Relaxed crystal structures

Nd2Nb3Si4 (P21/c), relaxed in r2SCAN:
{"group": "P2_1/c", "cell": {"a": 7.154, "b": 7.165, "c": 7.015, "beta": 108.75}, "sites": [["Nd", "4e", 0.314, 0.1677, 0.4345], ["Nb", "2a", 0, 0, 0], ["Nb", "4e", 0.2389, 0.6747, 0.2516], ["Si", "4e", 0.0022, 0.1248, 0.6267], ["Si", "4e", 0.4114, 0.5416, 0.6245]]}

Nd2Nb3Si4 (Pnma), relaxed in r2SCAN:
{"group": "Pnma", "cell": {"a": 6.98, "b": 13.553, "c": 7.247}, "sites": [["Nd", "8d", 0.0063, 0.0972, 0.1698], ["Nb", "8d", 0.6629, 0.1271, 0.8227], ["Nb", "4c", 0.3399, 0.25, -0.0141], ["Si", "8d", 0.8434, 0.0427, 0.5395], ["Si", "4c", 0.7032, 0.25, 0.1113], ["Si", "4c", 0.9593, 0.25, 0.8716]]}

Nb5CuB2 (I4/mcm), relaxed in r2SCAN:
{"group": "I4/mcm", "cell": {"a": 6.246, "c": 11.6}, "sites": [["Nb", "4c", 0, 0, 0], ["Nb", "16l", 0.1725, 0.6725, 0.1358], ["Cu", "4a", 0, 0, 0.25], ["B", "8h", 0.3901, 0.8901, 0]]}

MgNb5B2 (I4/mcm), relaxed in r2SCAN:
{"group": "I4/mcm", "cell": {"a": 6.302, "c": 12.174}, "sites": [["Nb", "4c", 0, 0, 0], ["Nb", "16l", 0.1719, 0.6719, 0.1285], ["Mg", "4a", 0, 0, 0.25], ["B", "8h", 0.3875, 0.8875, 0]]}
